Relaxed structures from a DFT study of Si on C's site at the quadruple Shockley stacking fault (4,4) on (0001) in SiC (P63mc); 4H polytype

They can include metastable forms, forms that only their symmetry keeps from distorting, and reference structures, such as a clean host or a free molecule. Many lattices were held, and may come from another functional. Learned potentials proposed many of the starting structures, and made any amorphous part.

A periodic cell with the fault and a point defect at one site (143 C and 145 Si atoms), relaxed in r2SCAN:
288
Lattice="9.2277 -5.3276 0 0 10.6552 0 0 0 30.1986" pbc="T T T"
Si 4.614 -2.665 0.01
Si 7.69 -2.665 0.01
Si 0 -0.001 0.011
Si 3.076 -0.001 0.01
Si 6.153 -0.001 0.011
Si 1.538 2.663 0.011
Si 4.614 2.663 0.01
Si 7.69 2.663 0.01
Si 0.001 5.327 0.01
Si 3.076 5.327 0.011
Si 6.152 5.327 0.01
Si 1.538 7.991 0.01
C 4.614 -2.665 1.9
C 7.69 -2.665 1.9
C 0 -0.001 1.9
C 3.076 -0.001 1.9
C 6.152 -0.001 1.9
C 1.538 2.663 1.9
C 4.614 2.663 1.9
C 7.69 2.663 1.9
C 0 5.327 1.9
C 3.076 5.327 1.9
C 6.152 5.327 1.9
C 1.538 7.991 1.9
Si 6.152 -3.552 2.522
Si 1.538 -0.889 2.522
Si 4.614 -0.889 2.522
Si 7.69 -0.889 2.523
Si 0 1.775 2.522
Si 3.076 1.775 2.522
Si 6.152 1.775 2.522
Si 1.538 4.439 2.522
Si 4.614 4.439 2.522
Si 7.69 4.439 2.523
Si 0 7.103 2.522
Si 3.076 7.103 2.523
C 6.152 -3.553 4.406
C 1.538 -0.889 4.406
C 4.615 -0.889 4.406
C 7.69 -0.889 4.406
C 0 1.775 4.406
C 3.076 1.775 4.405
C 6.153 1.775 4.406
C 1.538 4.439 4.406
C 4.614 4.439 4.406
C 7.69 4.439 4.406
C 0 7.103 4.406
C 3.076 7.103 4.406
Si 7.69 -4.441 5.036
Si 3.076 -1.776 5.034
Si 6.153 -1.777 5.036
Si 1.538 0.887 5.035
Si 4.614 0.887 5.035
Si 7.691 0.887 5.036
Si 0.001 3.551 5.034
Si 3.076 3.551 5.035
Si 6.152 3.551 5.035
Si 1.538 6.215 5.036
Si 4.614 6.215 5.036
Si 0 8.878 5.036
C 3.076 -1.775 6.923
C 6.154 -1.777 6.926
C 1.538 0.887 6.924
C 4.615 0.887 6.924
C 7.691 0.887 6.926
C 0.002 3.55 6.923
C 3.076 3.552 6.924
C 6.151 3.55 6.923
C 1.539 6.216 6.926
C 4.614 6.216 6.926
C 7.689 6.214 6.926
C -0.001 8.878 6.926
Si 1.538 -0.889 7.547
Si 4.615 -0.889 7.547
Si 7.693 -0.89 7.547
Si 0 1.775 7.547
Si 3.076 1.775 7.546
Si 6.153 1.775 7.547
Si 1.539 4.44 7.547
Si 4.614 4.44 7.547
Si 7.687 4.437 7.547
Si 3.076 7.107 7.547
Si 6.152 -3.552 7.551
Si 0.001 7.103 7.552
C 6.153 -3.552 9.438
C 4.617 -0.889 9.43
C 7.697 -0.892 9.429
C -0.001 1.774 9.43
C 3.076 1.775 9.43
C 6.154 1.774 9.43
C 1.539 4.441 9.43
C 4.614 4.441 9.43
C 7.684 4.436 9.43
C 0.001 7.103 9.438
C 3.077 7.11 9.429
C 1.536 9.767 9.43
Si 6.161 -0.005 10.048
Si 3.077 5.337 10.048
Si 9.22 5.322 10.048
Si 4.615 -2.662 10.062
Si 7.693 -2.666 10.062
Si 3.077 -0.002 10.052
Si 1.537 2.664 10.052
Si 4.616 2.664 10.052
Si 7.688 2.662 10.062
Si 0.003 5.326 10.062
Si 6.15 5.326 10.062
Si 1.538 7.994 10.062
C 3.076 -0.002 11.935
C 6.17 -0.01 11.925
C 1.537 2.664 11.935
C 4.616 2.664 11.935
C 3.077 5.347 11.925
C 9.211 5.317 11.925
C 4.615 -2.659 11.951
C 7.694 -2.667 11.951
C 7.686 2.66 11.951
C 0.005 5.326 11.951
C 6.148 5.326 11.951
C 1.538 7.996 11.951
Si 1.516 0.875 12.533
Si 4.637 0.875 12.533
Si 3.077 3.578 12.533
Si 3.077 -1.772 12.579
Si 6.158 -1.778 12.574
Si 7.695 0.883 12.574
Si 0.005 3.549 12.579
Si 6.148 3.549 12.579
Si 9.222 3.55 12.574
Si 1.54 6.221 12.574
Si 4.613 6.221 12.574
Si 7.686 6.211 12.574
C 1.501 0.866 14.397
C 4.652 0.866 14.397
C 3.077 3.595 14.397
C 3.076 -1.768 14.474
C 6.16 -1.778 14.463
C 7.696 0.882 14.463
C 0.007 3.548 14.474
C 6.146 3.548 14.474
C 9.221 3.55 14.464
C 1.541 6.223 14.463
C 4.612 6.223 14.464
C 7.685 6.209 14.463
Si 3.077 1.776 14.839
Si 6.153 -3.552 15.099
Si 9.222 -3.561 15.096
Si 4.625 -0.889 15.096
Si 7.696 -0.892 15.103
Si 6.158 1.766 15.096
Si 1.544 4.449 15.096
Si 4.609 4.449 15.096
Si 7.685 4.436 15.103
Si 0.001 7.103 15.099
Si 3.077 7.11 15.103
Si 1.527 9.767 15.096
C 6.152 -3.552 16.996
C 9.156 -3.56 16.999
C 4.657 -0.947 16.999
C 7.7 -0.894 17
Si 3.076 1.775 17.003
C 6.225 1.768 16.999
C 7.68 4.434 17
C 1.509 4.506 16.999
C 4.644 4.506 16.999
C 0 7.103 16.996
C 3.076 7.115 17
C 1.496 9.708 16.999
Si 3.076 -1.769 17.627
Si 6.182 -1.805 17.629
Si 7.73 0.876 17.629
Si 0.006 3.548 17.627
Si 6.147 3.548 17.627
Si 9.199 3.523 17.629
Si 7.651 6.204 17.629
Si 1.529 6.255 17.629
Si 4.624 6.255 17.629
Si 1.329 0.767 17.724
Si 4.824 0.767 17.724
Si 3.076 3.793 17.724
C 3.076 -1.771 19.517
C 6.163 -1.781 19.524
C 7.699 0.88 19.524
C 0.005 3.549 19.518
C 6.148 3.549 19.518
C 9.217 3.547 19.524
C 1.54 6.227 19.524
C 4.612 6.227 19.524
C 7.681 6.208 19.524
C 1.498 0.864 19.59
C 4.654 0.865 19.59
C 3.076 3.597 19.59
Si 4.618 -2.656 20.151
Si 7.695 -2.671 20.151
Si 3.076 -0.005 20.16
Si 6.18 -0.017 20.19
Si 1.534 2.666 20.161
Si 4.619 2.666 20.161
Si 7.685 2.656 20.151
Si 0.009 5.326 20.151
Si 6.144 5.326 20.151
Si 9.2 5.311 20.19
Si 3.076 5.36 20.19
Si 1.535 7.999 20.151
C 4.615 -2.659 22.039
C 7.694 -2.668 22.04
C 3.076 -0.002 22.047
C 1.538 2.664 22.047
C 4.615 2.664 22.047
C 7.686 2.66 22.04
C 0.005 5.325 22.04
C 6.148 5.325 22.039
C 1.538 7.996 22.039
C 6.168 -0.01 22.065
C 3.076 5.345 22.065
C 9.212 5.318 22.065
Si 6.152 -3.552 22.664
Si 4.617 -0.888 22.672
Si 7.701 -0.895 22.677
Si -0.001 1.772 22.672
Si 3.076 1.775 22.669
Si 6.153 1.772 22.672
Si 1.54 4.441 22.673
Si 4.612 4.442 22.673
Si 7.68 4.433 22.677
Si 0.001 7.103 22.664
Si 3.076 7.115 22.677
Si 1.535 9.767 22.672
C 6.152 -3.552 24.55
C 0.001 7.103 24.55
C 1.538 -0.888 24.556
C 4.615 -0.888 24.556
C 7.696 -0.892 24.559
C 0 1.775 24.556
C 3.076 1.775 24.554
C 6.153 1.775 24.556
C 1.539 4.44 24.556
C 4.614 4.44 24.556
C 7.685 4.436 24.558
C 3.076 7.11 24.558
Si 3.076 -1.773 25.188
Si 6.154 -1.777 25.183
Si 1.538 0.887 25.184
Si 4.614 0.887 25.184
Si 7.692 0.886 25.183
Si 0.003 3.55 25.188
Si 6.15 3.55 25.188
Si 3.076 3.551 25.184
Si 1.539 6.217 25.183
Si 4.614 6.217 25.183
Si 7.689 6.214 25.183
Si -0.001 8.878 25.183
C 7.69 -4.441 27.073
C 3.077 -1.775 27.076
C 6.153 -1.777 27.073
C 1.539 0.887 27.074
C 4.614 0.887 27.073
C 7.691 0.887 27.073
C 0.002 3.55 27.076
C 3.076 3.551 27.073
C 6.151 3.55 27.076
C 1.538 6.215 27.073
C 4.615 6.215 27.073
C 0 8.878 27.073
Si 6.152 -3.553 27.696
Si 1.538 -0.888 27.697
Si 4.615 -0.888 27.697
Si 7.691 -0.889 27.696
Si 0.001 1.774 27.696
Si 3.077 1.775 27.696
Si 6.152 1.774 27.697
Si 1.539 4.439 27.697
Si 4.614 4.439 27.697
Si 7.69 4.439 27.696
Si 0.001 7.103 27.696
Si 3.077 7.103 27.696
C 6.152 -3.552 29.579
C 1.538 -0.889 29.58
C 4.615 -0.889 29.58
C 7.69 -0.889 29.579
C 0 1.775 29.58
C 3.076 1.775 29.579
C 6.152 1.775 29.58
C 1.539 4.439 29.58
C 4.614 4.439 29.58
C 7.69 4.439 29.579
C 0.001 7.103 29.579
C 3.076 7.103 29.579

A periodic cell with the fault and a point defect at one site (143 C and 145 Si atoms), relaxed in r2SCAN:
288
Lattice="9.2277 -5.3276 0 0 10.6552 0 0 0 30.1986" pbc="T T T"
Si 4.615 -2.664 0.005
Si 7.691 -2.664 0.006
Si 0.001 0 0.006
Si 3.077 0 0.006
Si 6.153 0 0.005
Si 1.539 2.664 0.006
Si 4.615 2.664 0.005
Si 7.691 2.664 0.005
Si 0.001 5.328 0.005
Si 3.077 5.328 0.005
Si 6.153 5.328 0.005
Si 1.539 7.991 0.006
C 4.615 -2.664 1.894
C 7.69 -2.664 1.895
C 0.001 0 1.895
C 3.077 0 1.895
C 6.152 0 1.894
C 1.539 2.664 1.895
C 4.615 2.664 1.895
C 7.69 2.664 1.894
C 0.001 5.328 1.894
C 3.076 5.328 1.894
C 6.153 5.327 1.894
C 1.539 7.991 1.895
Si 6.152 -3.552 2.517
Si 1.539 -0.888 2.518
Si 4.615 -0.888 2.518
Si 7.691 -0.888 2.517
Si 0.001 1.776 2.518
Si 3.077 1.776 2.517
Si 6.153 1.775 2.517
Si 1.539 4.44 2.518
Si 4.614 4.44 2.517
Si 7.69 4.439 2.518
Si 0 7.103 2.517
Si 3.077 7.103 2.517
C 6.152 -3.553 4.4
C 1.538 -0.888 4.401
C 4.615 -0.889 4.401
C 7.691 -0.887 4.4
C 0 1.776 4.401
C 3.077 1.776 4.401
C 6.153 1.775 4.4
C 1.538 4.441 4.401
C 4.614 4.441 4.4
C 7.689 4.439 4.401
C 0 7.103 4.4
C 3.077 7.103 4.4
Si 7.689 -4.44 5.03
Si 3.077 -1.777 5.03
Si 6.155 -1.777 5.03
Si 1.538 0.888 5.03
Si 4.615 0.888 5.03
Si 7.69 0.888 5.033
Si 0 3.553 5.03
Si 3.077 3.553 5.03
Si 6.15 3.55 5.03
Si 1.538 6.219 5.03
Si 4.614 6.216 5.033
Si 0 8.879 5.03
C 3.078 -1.776 6.919
C 6.158 -1.78 6.918
C 1.538 0.888 6.92
C 4.615 0.886 6.919
C 7.69 0.888 6.925
C 6.146 3.548 6.918
C 0.001 3.554 6.919
C 3.075 3.553 6.919
C 9.226 3.551 6.919
C 1.538 6.222 6.918
C 4.614 6.215 6.925
C 7.689 6.214 6.919
Si 6.154 -3.553 7.548
Si 9.226 -3.551 7.54
Si 4.622 -0.893 7.535
Si 7.692 -0.889 7.548
Si 3.078 1.777 7.54
Si 6.15 1.774 7.548
Si 1.538 4.449 7.535
Si 4.612 4.439 7.548
Si 7.681 4.435 7.535
Si 0 7.105 7.548
Si 3.076 7.105 7.548
Si 1.538 9.765 7.54
C 9.226 -3.551 9.424
C 4.631 -0.898 9.411
C 7.694 -0.889 9.436
C 3.078 1.776 9.424
C 6.149 1.772 9.436
C 9.226 1.779 9.436
C 4.61 4.438 9.436
C 7.672 4.429 9.411
C 1.538 4.459 9.411
C 3.077 7.107 9.436
C 6.154 7.1 9.436
C 1.538 9.765 9.424
Si 3.1 -0.015 10.021
Si 1.538 2.691 10.021
Si 9.203 5.313 10.021
Si 4.618 -2.666 10.061
Si 7.691 -2.665 10.064
Si 6.155 -0.004 10.062
Si 4.612 2.662 10.064
Si 7.685 2.662 10.061
Si 0.001 5.332 10.061
Si 3.075 5.332 10.061
Si 6.148 5.324 10.061
Si 1.538 7.993 10.064
C 3.116 -0.024 11.887
C 1.538 2.71 11.887
C 9.187 5.304 11.887
C 4.618 -2.666 11.952
C 7.69 -2.664 11.957
C 6.155 -0.004 11.952
C 4.613 2.663 11.957
C 7.685 2.662 11.952
C 0.001 5.331 11.952
C 3.075 5.331 11.952
C 6.148 5.324 11.952
C 1.538 7.991 11.957
Si 1.538 0.887 12.313
Si 6.151 -1.776 12.588
Si 9.223 -1.771 12.58
Si 4.621 0.888 12.58
Si 7.69 0.887 12.58
Si 9.225 3.545 12.58
Si 3.08 3.557 12.58
Si 6.153 3.552 12.588
Si 1.538 6.214 12.588
Si 4.614 6.215 12.58
Si 7.682 6.216 12.58
Si 3.078 8.872 12.58
C 6.145 -1.773 14.48
C 9.191 -1.713 14.477
Si 1.538 0.887 14.459
C 4.687 0.887 14.477
C 7.69 0.887 14.469
C 9.191 3.488 14.477
C 3.112 3.614 14.477
C 6.158 3.554 14.48
C 1.538 6.207 14.48
C 4.614 6.215 14.469
C 7.617 6.215 14.477
C 3.112 8.815 14.477
Si 4.613 -0.888 15.12
Si 7.665 -0.857 15.11
Si 9.213 1.738 15.11
Si 6.191 1.78 15.11
Si 1.538 4.438 15.12
Si 7.69 4.439 15.12
Si 4.638 4.47 15.11
Si 3.091 7.066 15.11
Si 6.112 7.108 15.11
Si 9.02 -3.433 15.196
Si 3.283 1.895 15.196
Si 1.538 9.527 15.196
C 4.608 -0.885 17.017
C 7.682 -0.882 17.01
C 6.162 1.778 17.01
C 9.226 1.765 17.01
C 1.538 4.431 17.017
C 4.622 4.446 17.01
C 7.696 4.443 17.017
C 3.078 7.093 17.01
C 6.142 7.106 17.01
C 9.188 -3.529 17.067
C 3.116 1.798 17.067
C 1.538 9.721 17.067
Si 6.148 -1.775 17.638
Si 1.538 0.887 17.617
Si 7.69 0.887 17.643
Si 6.156 3.553 17.638
Si 1.538 6.21 17.638
Si 4.614 6.215 17.643
Si 9.217 -1.761 17.661
Si 4.633 0.888 17.662
Si 9.219 3.534 17.661
Si 3.086 3.567 17.661
Si 7.671 6.216 17.661
Si 3.085 8.862 17.661
C 6.153 -1.777 19.527
C 9.227 -1.767 19.54
C 1.538 0.887 19.515
C 4.623 0.884 19.54
C 7.69 0.887 19.53
C 9.221 3.545 19.54
C 3.077 3.56 19.54
C 6.151 3.55 19.527
C 1.538 6.216 19.527
C 4.614 6.215 19.53
C 7.681 6.211 19.54
C 3.083 8.873 19.54
Si 4.619 -2.667 20.16
Si 7.689 -2.664 20.158
Si 3.077 -0.001 20.152
Si 6.156 -0.004 20.161
Si 1.538 2.664 20.152
Si 4.615 2.664 20.158
Si 7.685 2.661 20.16
Si 0.001 5.332 20.16
Si 3.076 5.332 20.161
Si 6.148 5.324 20.161
Si 1.538 7.99 20.158
Si 0 10.654 20.152
C 4.617 -2.666 22.044
C 7.69 -2.665 22.042
C 0.001 0 22.038
C 3.076 -0.001 22.038
C 6.155 -0.003 22.044
C 1.538 2.663 22.038
C 4.614 2.663 22.042
C 7.688 2.662 22.044
C 0.001 5.33 22.044
C 3.076 5.33 22.044
C 6.15 5.325 22.044
C 1.538 7.991 22.042
Si 1.538 -0.888 22.664
Si 4.615 -0.889 22.665
Si 7.692 -0.889 22.668
Si 0.001 1.775 22.664
Si 3.076 1.775 22.664
Si 6.151 1.774 22.668
Si 1.538 4.439 22.665
Si 4.613 4.439 22.668
Si 7.69 4.439 22.665
Si 0 7.104 22.668
Si 3.077 7.104 22.668
Si 6.153 7.102 22.668
C 1.539 -0.888 24.549
C 4.614 -0.888 24.549
C 0.001 1.775 24.549
C 3.077 1.775 24.549
C 1.539 4.439 24.549
C 7.691 4.439 24.549
C 6.153 -3.553 24.551
C 7.691 -0.889 24.551
C 6.152 1.775 24.551
C 4.614 4.439 24.551
C 0.001 7.104 24.551
C 3.077 7.104 24.551
Si 7.691 -4.44 25.179
Si 3.076 -1.776 25.179
Si 6.152 -1.776 25.179
Si 1.539 0.887 25.178
Si 4.614 0.887 25.179
Si 7.691 0.887 25.18
Si 0.001 3.551 25.179
Si 3.076 3.551 25.179
Si 6.153 3.551 25.179
Si 1.539 6.215 25.179
Si 4.615 6.215 25.18
Si 0.001 8.879 25.179
C 7.691 -4.44 27.068
C 3.077 -1.776 27.069
C 6.152 -1.776 27.068
C 1.539 0.888 27.068
C 4.614 0.888 27.068
C 7.691 0.888 27.069
C 0.001 3.551 27.068
C 3.077 3.551 27.068
C 6.153 3.552 27.068
C 1.539 6.215 27.068
C 4.615 6.215 27.069
C 0.001 8.879 27.068
Si 6.153 -3.552 27.691
Si 1.539 -0.888 27.691
Si 4.614 -0.888 27.691
Si 7.691 -0.889 27.691
Si 0.001 1.775 27.691
Si 3.077 1.775 27.691
Si 6.152 1.776 27.691
Si 1.539 4.439 27.691
Si 4.615 4.439 27.691
Si 7.691 4.439 27.691
Si 0.001 7.103 27.691
Si 3.077 7.103 27.691
C 6.153 -3.552 29.574
C 1.539 -0.888 29.574
C 4.615 -0.888 29.574
C 7.691 -0.888 29.574
C 0.001 1.776 29.574
C 3.077 1.776 29.574
C 6.153 1.776 29.574
C 1.539 4.439 29.574
C 4.615 4.439 29.574
C 7.691 4.44 29.574
C 0.001 7.103 29.574
C 3.077 7.103 29.574

A periodic cell with the fault and a point defect at one site (143 C and 145 Si atoms), relaxed in r2SCAN:
288
Lattice="9.2277 -5.3276 0 0 10.6552 0 0 0 30.1986" pbc="T T T"
Si 4.615 -2.665 0.016
Si 7.69 -2.665 0.015
Si 3.077 -0.001 0.015
Si 6.152 -0.002 0.016
Si 1.538 2.663 0.015
Si 4.614 2.663 0.015
Si 7.69 2.663 0.016
Si 0.001 5.327 0.016
Si 3.076 5.327 0.016
Si 6.152 5.326 0.016
Si 1.538 7.99 0.015
Si 0 10.654 0.015
C 4.614 -2.665 1.905
C 7.69 -2.665 1.905
C 0 -0.001 1.905
C 3.076 -0.001 1.905
C 6.152 -0.001 1.905
C 1.538 2.663 1.905
C 4.614 2.663 1.905
C 7.69 2.663 1.905
C 0 5.327 1.905
C 3.076 5.327 1.905
C 6.152 5.327 1.905
C 1.538 7.991 1.905
Si 6.152 -3.553 2.527
Si 1.538 -0.889 2.527
Si 4.614 -0.889 2.528
Si 7.69 -0.889 2.528
Si 0 1.775 2.527
Si 3.076 1.775 2.527
Si 6.152 1.775 2.528
Si 1.538 4.439 2.528
Si 4.614 4.439 2.527
Si 7.69 4.439 2.528
Si 0 7.103 2.527
Si 3.076 7.103 2.527
C 6.152 -3.552 4.411
C 1.538 -0.888 4.41
C 4.614 -0.888 4.411
C 7.69 -0.889 4.411
C 0 1.775 4.41
C 3.076 1.775 4.41
C 6.152 1.775 4.411
C 1.538 4.439 4.411
C 4.614 4.439 4.411
C 7.69 4.439 4.411
C 0 7.103 4.411
C 3.076 7.103 4.411
Si 7.69 -4.44 5.04
Si 3.076 -1.776 5.04
Si 6.152 -1.776 5.04
Si 1.538 0.887 5.04
Si 4.614 0.887 5.04
Si 7.69 0.887 5.04
Si 0 3.551 5.04
Si 3.076 3.551 5.04
Si 6.152 3.551 5.04
Si 1.538 6.215 5.04
Si 4.614 6.215 5.04
Si 0 8.879 5.04
C 7.69 -4.44 6.93
C 3.076 -1.776 6.93
C 6.152 -1.776 6.93
C 1.538 0.888 6.93
C 4.614 0.887 6.93
C 7.69 0.888 6.93
C 0 3.551 6.93
C 3.076 3.551 6.93
C 6.152 3.551 6.93
C 1.538 6.215 6.93
C 4.614 6.215 6.93
C 0 8.879 6.93
Si 6.152 -3.552 7.552
Si 1.538 -0.888 7.553
Si 4.614 -0.888 7.553
Si 7.69 -0.888 7.552
Si 0 1.775 7.553
Si 3.076 1.775 7.553
Si 6.151 1.775 7.552
Si 1.538 4.439 7.553
Si 4.613 4.439 7.552
Si 7.69 4.439 7.553
Si 0 7.104 7.552
Si 3.076 7.103 7.552
C 6.153 -3.553 9.436
C 1.538 -0.888 9.437
C 4.615 -0.889 9.437
C 7.691 -0.888 9.436
C 0 1.776 9.437
C 3.076 1.776 9.437
C 6.152 1.775 9.436
C 1.538 4.44 9.437
C 4.613 4.439 9.436
C 7.689 4.439 9.437
C 0 7.104 9.436
C 3.077 7.104 9.436
Si 4.616 -2.665 10.061
Si 7.69 -2.664 10.062
Si 0 0 10.062
Si 3.076 0 10.062
Si 6.154 -0.001 10.061
Si 1.538 2.664 10.062
Si 4.614 2.664 10.062
Si 7.689 2.663 10.061
Si 0 5.329 10.062
Si 3.076 5.329 10.061
Si 6.151 5.326 10.061
Si 1.538 7.991 10.062
C 4.618 -2.666 11.946
C 7.691 -2.664 11.948
C 3.078 -0.001 11.947
C 6.156 -0.003 11.946
C 1.539 2.665 11.947
C 4.615 2.663 11.947
C 7.687 2.662 11.946
C 0.001 5.331 11.946
C 3.076 5.331 11.946
C 6.149 5.325 11.946
C 1.539 7.991 11.948
C -0.001 10.654 11.947
Si 3.082 -1.779 12.567
Si 6.154 -1.777 12.575
Si 1.539 0.887 12.569
Si 4.619 0.885 12.567
Si 7.69 0.887 12.575
Si 9.223 3.548 12.567
Si 0.001 3.557 12.567
Si 3.077 3.557 12.567
Si 6.151 3.551 12.575
Si 1.539 6.216 12.575
Si 4.615 6.215 12.575
Si 7.685 6.212 12.567
C 4.626 0.882 14.447
C 9.219 3.544 14.447
C 0 3.563 14.447
C 3.078 3.563 14.447
C 7.68 6.21 14.447
C 3.086 8.872 14.447
C 6.154 -1.777 14.463
C 1.539 0.887 14.458
C 7.691 0.887 14.463
C 6.152 3.55 14.463
C 1.539 6.216 14.463
C 4.615 6.215 14.462
Si 9.204 -3.539 15.054
Si 4.615 -0.889 15.091
Si 7.689 -0.886 15.095
Si 3.101 1.789 15.054
Si 6.155 1.775 15.095
Si 1.539 4.44 15.091
Si 4.616 4.441 15.095
Si 7.69 4.438 15.091
Si 0 7.1 15.095
Si 3.078 7.1 15.095
Si 6.15 7.103 15.095
Si 1.539 9.738 15.054
C 9.189 -3.53 16.927
C 3.116 1.797 16.927
C 1.539 9.721 16.927
C 4.615 -0.889 16.99
C 7.688 -0.886 16.99
C 6.156 1.775 16.99
C 1.539 4.439 16.989
C 4.617 4.441 16.989
C 7.69 4.438 16.989
C -0.001 7.099 16.99
C 3.078 7.099 16.99
C 6.149 7.103 16.989
Si 1.539 0.887 17.351
Si 6.155 -1.778 17.62
Si 4.621 0.884 17.615
Si 7.691 0.887 17.62
Si 6.151 3.549 17.62
Si 9.223 3.546 17.615
Si 0 3.557 17.615
Si 3.078 3.557 17.615
Si 1.539 6.217 17.62
Si 4.615 6.214 17.62
Si 7.684 6.212 17.615
Si 3.082 8.874 17.615
C 6.159 -1.781 19.512
C 9.194 -1.713 19.512
Si 1.539 0.886 19.502
C 4.688 0.885 19.512
C 7.691 0.886 19.51
C 6.147 3.547 19.512
C 9.19 3.488 19.512
C 3.111 3.614 19.512
C 1.539 6.221 19.511
C 4.615 6.214 19.51
C 7.618 6.212 19.512
C 3.115 8.816 19.512
Si 7.691 -2.665 20.145
Si 6.191 -0.01 20.143
Si 9.217 0.036 20.143
Si 7.664 2.634 20.142
Si 4.614 2.662 20.145
Si 6.114 5.318 20.143
Si 3.088 5.364 20.143
Si 1.539 7.99 20.145
Si 4.641 7.961 20.143
Si 3.284 -0.121 20.232
Si 1.539 2.902 20.232
Si 9.021 5.207 20.232
C 4.625 -2.669 22.038
C 7.694 -2.667 22.034
C 6.161 -0.008 22.038
C 4.611 2.661 22.034
C 7.68 2.658 22.038
C 0.003 5.337 22.038
C 3.075 5.337 22.038
C 6.144 5.319 22.038
C 1.539 7.994 22.034
C 3.116 -0.024 22.1
C 1.539 2.708 22.1
C 9.189 5.303 22.1
Si 9.225 -3.551 22.672
Si 4.641 -0.905 22.702
Si 7.698 -0.89 22.665
Si 3.08 1.777 22.672
Si 6.148 1.768 22.665
Si 9.225 1.781 22.665
Si 4.607 4.438 22.665
Si 7.664 4.423 22.702
Si 1.539 4.469 22.702
Si 3.08 7.109 22.665
Si 6.157 7.095 22.665
Si 1.539 9.762 22.672
C 4.63 -0.898 24.577
C 7.695 -0.891 24.553
C 0 1.775 24.558
C 3.078 1.775 24.558
C 6.149 1.771 24.553
C 4.611 4.437 24.553
C 7.675 4.429 24.577
C 1.539 4.456 24.577
C 0 7.106 24.553
C 3.078 7.106 24.553
C 6.156 7.099 24.553
C 1.539 9.765 24.558
Si 3.08 -1.777 25.189
Si 6.163 -1.783 25.195
Si 1.539 0.886 25.185
Si 4.616 0.883 25.189
Si 7.691 0.886 25.183
Si 6.143 3.544 25.195
Si 0.003 3.552 25.19
Si 3.075 3.552 25.189
Si 9.226 3.551 25.189
Si 1.539 6.225 25.195
Si 4.615 6.214 25.183
Si 7.689 6.211 25.189
C 3.078 -1.777 27.079
C 6.158 -1.78 27.082
C 1.539 0.886 27.076
C 4.615 0.885 27.079
C 7.691 0.886 27.075
C 6.148 3.547 27.083
C 0.001 3.551 27.079
C 3.076 3.551 27.079
C 1.539 6.22 27.083
C 4.615 6.214 27.075
C 7.69 6.213 27.079
C 0 8.878 27.079
Si 1.539 -0.889 27.7
Si 4.617 -0.891 27.7
Si 7.692 -0.889 27.702
Si 0.001 1.774 27.7
Si 3.076 1.774 27.7
Si 6.152 1.772 27.702
Si 1.539 4.44 27.7
Si 4.613 4.438 27.702
Si 7.689 4.437 27.7
Si 0 7.103 27.702
Si 3.078 7.103 27.702
Si 6.153 7.1 27.702
C 1.538 -0.889 29.584
C 4.615 -0.89 29.584
C 7.691 -0.889 29.585
C 0.001 1.775 29.584
C 3.076 1.775 29.584
C 6.152 1.774 29.585
C 1.538 4.439 29.584
C 4.614 4.439 29.585
C 7.689 4.438 29.584
C -0.001 7.103 29.585
C 3.077 7.103 29.585
C 6.152 7.101 29.585
